Relaxed point defects in Mg2SnGeP4 (I-4)

Each is one defect in a periodic cell, named by the atoms that it adds and removes. Nearby atoms may have rearranged, and its site needn't be the most stable one. Unless it was free, the lattice is the bulk crystal's, which may come from another functional.

Fe in place of one Sn atom (FeGe6Mg12P24Sn5, charge +2, atomic moments summing to 2.5 μB), relaxed in HSE06:
48
Lattice="2.9134 -8.7402 -5.5427 2.9134 8.7402 -5.5427 8.7402 -2.9134 5.5427" pbc="T T T"
Mg 5.794 -2.91 -8.279
Ge 8.72 0.036 -8.283
P 4.283 -4.464 -6.959
P 4.423 1.193 -6.959
P 7.263 -1.221 -6.901
Fe 5.817 -0.022 -5.576
Mg 2.934 2.907 -5.575
Mg 8.719 2.889 -5.555
Sn 5.808 -5.826 -5.519
Mg 2.932 -2.869 -5.529
Mg 8.74 -2.935 -5.531
P 6.947 1.395 -4.177
P 4.45 -7.373 -4.076
P 7.189 -4.291 -4.078
P 13.025 -4.325 -4.135
P 10.35 -1.562 -4.111
P 4.688 -1.391 -4.149
P 4.449 4.299 -4.106
Ge 11.693 -2.977 -2.781
Mg 8.743 -0.056 -2.837
Mg 2.903 0.041 -2.813
Ge 5.741 2.9 -2.764
Mg 8.735 5.82 -2.777
Mg 2.951 -5.808 -2.745
Mg 8.75 -5.843 -2.746
Ge 5.9 -2.889 -2.741
P 10.299 -10.114 -1.471
P 1.383 -1.549 -1.497
P 10.261 1.528 -1.513
P 7.177 4.233 -1.493
P 7.196 -7.39 -1.415
P 10.286 -4.261 -1.439
P 4.454 -4.218 -1.447
P 7.21 -1.518 -1.421
P 4.422 1.538 -1.424
Sn 8.788 -8.755 -0.013
Sn 2.894 -2.874 0.002
Sn 8.741 -2.906 0.008
Mg 5.802 0.005 0.047
Sn 8.723 2.877 -0.02
P 7.375 -4.469 1.436
P 10.101 -1.349 1.424
P 10.119 -7.197 1.462
P 4.227 -1.371 1.499
P 7.389 1.369 1.466
Ge 8.738 -5.836 2.755
Ge 8.747 0.007 2.779
Mg 8.75 -2.923 5.521

Fe in place of one Sn atom (FeGe6Mg12P24Sn5, charge +1, atomic moments summing to 3.1 μB), loosely relaxed in HSE06:
48
Lattice="2.9134 -8.7402 -5.5427 2.9134 8.7402 -5.5427 8.7402 -2.9134 5.5427" pbc="T T T"
Mg 5.785 -2.91 -8.282
Ge 8.682 0.023 -8.262
Mg 5.844 2.9 -8.26
P 4.266 -4.485 -6.983
P 7.194 -1.24 -6.903
P 4.393 1.161 -6.937
Mg 2.947 2.908 -5.569
Sn 5.808 -5.841 -5.545
Mg 2.914 -2.921 -5.532
Mg 8.691 -2.888 -5.506
Fe 5.807 0.018 -5.481
Mg 8.734 2.888 -5.501
P 4.607 -1.528 -4.207
P 6.994 1.504 -4.17
P 4.444 -7.372 -4.082
P 7.176 -4.313 -4.083
P 13.011 -4.314 -4.133
P 10.325 -1.55 -4.08
P 4.454 4.314 -4.098
Mg 2.967 0.03 -2.871
Mg 8.733 -5.864 -2.763
Ge 11.669 -2.979 -2.773
Ge 5.868 -2.906 -2.764
Mg 8.719 0.017 -2.845
Ge 5.796 2.942 -2.76
Mg 8.729 5.826 -2.775
P 10.286 -10.109 -1.472
P 1.407 -1.525 -1.514
P 7.196 -1.521 -1.451
P 10.272 1.55 -1.492
P 7.182 -7.395 -1.412
P 10.267 -4.294 -1.45
P 4.454 -4.242 -1.43
P 4.448 1.548 -1.45
P 7.167 4.3 -1.444
Sn 8.764 -8.762 -0.004
Sn 2.893 -2.877 -0.006
Sn 8.74 -2.902 -0.022
Mg 5.793 -0.003 0.032
Sn 8.716 2.899 -0.022
P 7.392 -4.447 1.438
P 10.104 -1.359 1.41
P 7.387 1.359 1.447
P 10.102 -7.22 1.479
P 4.208 -1.365 1.504
Ge 8.746 -5.82 2.762
Ge 8.745 -0.01 2.76
Mg 8.746 -2.921 5.513

Fe in place of one Sn atom (FeGe6Mg12P24Sn5, atomic moments summing to 3.7 μB), relaxed in HSE06:
48
Lattice="2.9134 -8.7402 -5.5427 2.9134 8.7402 -5.5427 8.7402 -2.9134 5.5427" pbc="T T T"
Mg 5.801 -2.897 -8.287
Ge 8.705 0.025 -8.297
Mg 5.834 2.916 -8.28
P 4.276 -4.473 -6.981
P 7.23 -1.215 -6.953
P 4.432 1.198 -6.97
Mg 2.974 2.878 -5.557
Sn 5.83 -5.831 -5.55
Mg 2.941 -2.89 -5.508
Mg 8.679 -2.866 -5.518
Fe 5.814 -0.005 -5.481
Mg 8.71 2.874 -5.497
Sn 5.816 5.834 -5.542
P 4.606 -1.523 -4.179
P 7.051 1.5 -4.168
P 4.459 -7.353 -4.098
P 7.175 -4.292 -4.08
P 13.011 -4.298 -4.124
P 10.318 -1.534 -4.087
P 4.465 4.296 -4.075
Mg 8.748 -5.841 -2.773
Ge 5.816 -2.912 -2.759
Ge 11.678 -2.938 -2.767
Mg 2.977 -0.029 -2.845
Mg 8.683 0.021 -2.833
Ge 5.826 2.902 -2.769
Ge 11.655 2.909 -2.77
Mg 8.73 5.821 -2.775
P 10.288 -10.102 -1.47
P 10.289 -4.283 -1.451
P 1.394 -1.546 -1.481
P 4.45 1.546 -1.452
P 10.282 1.525 -1.473
P 7.193 -7.378 -1.438
P 4.464 -4.27 -1.415
P 7.199 -1.557 -1.449
P 7.167 4.291 -1.437
Sn 8.756 -8.741 -0.011
Sn 8.742 -2.916 -0.013
Mg 0.012 -0.002 -0.022
Mg 5.814 -0.008 0.012
Sn 8.734 2.903 -0.021
P 7.391 -4.462 1.446
P 10.117 -1.383 1.431
P 7.4 1.359 1.444
P 10.102 -7.2 1.459
P 4.235 -1.365 1.478
Ge 8.762 -0.009 2.762

Fe in place of one Sn atom (FeGe6Mg12P24Sn5, charge -1, atomic moments summing to 4.2 μB), relaxed in HSE06:
48
Lattice="2.9134 -8.7402 -5.5427 2.9134 8.7402 -5.5427 8.7402 -2.9134 5.5427" pbc="T T T"
Ge 8.724 -0.024 -8.287
Mg 5.849 -2.86 -8.246
Mg 5.805 2.858 -8.236
P 4.281 -4.474 -6.983
P 7.318 -1.252 -6.911
P 4.328 1.251 -6.908
Mg 8.695 -2.887 -5.568
Mg 2.946 2.898 -5.576
Sn 5.824 -5.837 -5.537
Mg 2.942 -2.883 -5.509
Fe 5.823 -0.004 -5.545
Sn 11.656 -0.004 -5.528
Mg 8.709 2.864 -5.516
Sn 5.827 5.822 -5.536
P 4.58 -1.5 -4.178
P 7.063 1.495 -4.179
P 4.471 -7.372 -4.074
P 7.182 -4.292 -4.087
P 13.012 -4.283 -4.083
P 10.289 -1.552 -4.097
P 4.447 4.307 -4.075
Mg 8.743 -5.832 -2.773
Ge 5.799 -2.908 -2.796
Mg 2.971 -0.035 -2.843
Mg 8.682 0.028 -2.85
Ge 5.836 2.902 -2.805
Mg 8.733 5.818 -2.774
Ge 11.669 -2.89 -2.749
P 10.285 -10.096 -1.451
P 10.282 -4.272 -1.451
P 1.388 -1.556 -1.466
P 7.201 -1.568 -1.471
P 10.269 1.548 -1.473
P 4.448 1.564 -1.467
P 7.21 -7.39 -1.447
P 4.461 -4.276 -1.434
P 7.181 4.267 -1.444
Sn 8.739 -2.912 -0.009
Mg 0.012 -0.006 0.003
Mg 5.824 -0.003 -0.026
Sn 8.748 2.92 -0.005
P 7.384 -4.469 1.441
P 4.272 -1.362 1.45
P 10.11 -1.372 1.44
P 7.388 1.364 1.438
P 10.124 -7.213 1.467
Ge 8.748 -5.837 2.763
Ge 8.751 -0.005 2.763

Fe in place of one Sn atom (FeGe6Mg12P24Sn5, charge -2, atomic moments summing to 3.6 μB), relaxed in HSE06:
48
Lattice="2.9134 -8.7402 -5.5427 2.9134 8.7402 -5.5427 8.7402 -2.9134 5.5427" pbc="T T T"
Mg 5.834 -0.007 -11.061
Mg 5.874 -2.839 -8.258
Ge 8.733 -0.059 -8.293
Mg 5.778 2.839 -8.238
P 4.282 -4.453 -6.99
P 7.329 -1.256 -6.938
P 4.311 1.267 -6.914
Mg 8.666 -2.864 -5.583
Mg 2.962 2.882 -5.576
Sn 5.821 -5.833 -5.546
Mg 2.95 -2.867 -5.491
Fe 5.824 -0.002 -5.546
Sn 11.64 0.001 -5.539
Mg 8.703 2.843 -5.488
Sn 5.83 5.803 -5.546
P 4.571 -1.517 -4.156
P 7.077 1.503 -4.153
P 4.487 -7.374 -4.074
P 7.172 -4.294 -4.088
P 12.987 -4.271 -4.071
P 10.269 -1.544 -4.11
P 4.46 4.3 -4.069
Mg 8.743 -5.83 -2.783
Ge 5.769 -2.919 -2.793
Mg 2.988 -0.055 -2.841
Mg 8.67 0.047 -2.847
Ge 5.869 2.901 -2.799
Ge 11.661 2.9 -2.76
Mg 8.735 5.813 -2.778
Ge 11.658 -2.848 -2.74
P 7.206 -7.385 -1.465
P 10.285 -4.279 -1.462
P 7.198 -1.579 -1.477
P 1.383 -1.549 -1.452
P 10.275 1.538 -1.452
P 4.451 1.572 -1.467
P 10.284 -10.102 -1.445
P 4.462 -4.313 -1.427
P 7.175 4.294 -1.427
Sn 8.743 -2.915 -0.023
Mg 5.836 0 -0.044
Sn 8.752 2.937 -0.017
P 7.402 -4.469 1.443
P 4.292 -1.371 1.419
P 10.104 -1.38 1.448
P 7.405 1.366 1.433
P 10.107 -7.207 1.458
Ge 8.755 -0.006 2.774

Fe in place of one Sn atom (FeGe6Mg12P24Sn5, charge -4, atomic moments summing to 3.3 μB), relaxed in HSE06:
48
Lattice="2.9134 -8.7402 -5.5427 2.9134 8.7402 -5.5427 8.7402 -2.9134 5.5427" pbc="T T T"
Mg 5.9 -2.815 -8.262
Ge 8.731 -0.096 -8.279
Mg 5.772 2.782 -8.219
P 4.304 -4.457 -7.026
P 7.305 -1.242 -6.904
P 4.312 1.247 -6.857
Mg 8.658 -2.849 -5.59
Mg 2.95 2.89 -5.58
Sn 5.81 -5.84 -5.54
Mg 2.958 -2.889 -5.505
Fe 5.823 0.017 -5.542
Sn 11.68 -0.016 -5.529
Mg 8.695 2.876 -5.478
Mg 2.941 8.72 -5.518
P 4.572 -1.496 -4.224
P 7.068 1.512 -4.193
P 4.491 -7.384 -4.054
P 7.161 -4.289 -4.088
P 12.985 -4.266 -4.065
P 10.261 -1.535 -4.111
P 4.474 4.313 -4.075
Mg 3.011 -0.071 -2.851
Mg 8.66 0.087 -2.876
Ge 5.718 -2.901 -2.829
Ge 5.898 2.906 -2.808
Mg 8.74 5.805 -2.787
Mg 8.709 -5.818 -2.736
Ge 11.66 -2.825 -2.72
P 10.297 -10.125 -1.464
P 4.447 -4.329 -1.454
P 7.2 -1.557 -1.541
P 4.456 1.579 -1.468
P 7.203 -7.403 -1.429
P 10.259 -4.252 -1.436
P 1.429 -1.531 -1.438
P 10.235 1.524 -1.415
P 7.186 4.298 -1.4
Mg 5.839 -0.019 -0.058
Sn 2.945 -2.933 -0.01
Sn 8.692 -2.877 -0.014
Sn 8.745 2.913 0.015
P 10.206 -7.292 1.432
P 7.361 -4.416 1.428
P 4.321 -1.381 1.435
P 10.105 -1.38 1.454
P 7.346 1.366 1.47
Ge 8.767 -5.861 2.752
Ge 8.746 -0.008 2.761

Fe in place of one Sn atom (FeGe6Mg12P24Sn5, charge -3, atomic moments summing to 2.9 μB), relaxed in HSE06:
48
Lattice="2.9134 -8.7402 -5.5427 2.9134 8.7402 -5.5427 8.7402 -2.9134 5.5427" pbc="T T T"
Mg 5.838 -0.012 -11.059
Ge 8.713 -0.095 -8.283
Mg 5.892 -2.819 -8.24
Mg 5.768 2.806 -8.208
P 4.28 -4.449 -6.991
P 7.305 -1.24 -6.898
P 4.327 1.248 -6.863
Mg 8.656 -2.855 -5.599
Mg 2.971 2.884 -5.585
Sn 5.816 -5.833 -5.539
Mg 2.955 -2.858 -5.481
Fe 5.821 0.012 -5.541
Sn 11.625 0.002 -5.535
Mg 8.695 2.834 -5.484
Sn 5.835 5.786 -5.539
P 4.586 -1.494 -4.198
P 7.066 1.494 -4.185
P 4.483 -7.377 -4.07
P 7.168 -4.287 -4.088
P 12.994 -4.269 -4.064
P 10.251 -1.542 -4.113
P 4.459 4.299 -4.055
Mg 3.014 -0.062 -2.859
Mg 8.646 0.057 -2.873
Mg 8.736 -5.822 -2.783
Ge 5.736 -2.908 -2.81
Ge 5.895 2.889 -2.806
Ge 11.668 2.896 -2.764
Mg 8.736 5.811 -2.783
Ge 11.673 -2.815 -2.728
P 7.202 -7.391 -1.477
P 10.289 -4.272 -1.466
P 1.396 -1.554 -1.453
P 7.201 -1.585 -1.486
P 10.272 1.537 -1.459
P 4.449 1.58 -1.463
P 10.281 -10.099 -1.442
P 4.456 -4.327 -1.428
P 7.184 4.299 -1.419
Mg 5.838 -0.003 -0.058
Sn 8.749 -2.912 -0.026
Sn 8.761 2.942 -0.013
P 7.405 -4.472 1.439
P 4.303 -1.376 1.408
P 7.399 1.367 1.43
P 10.114 -7.22 1.461
P 10.109 -1.374 1.451
Ge 8.754 -0.002 2.773
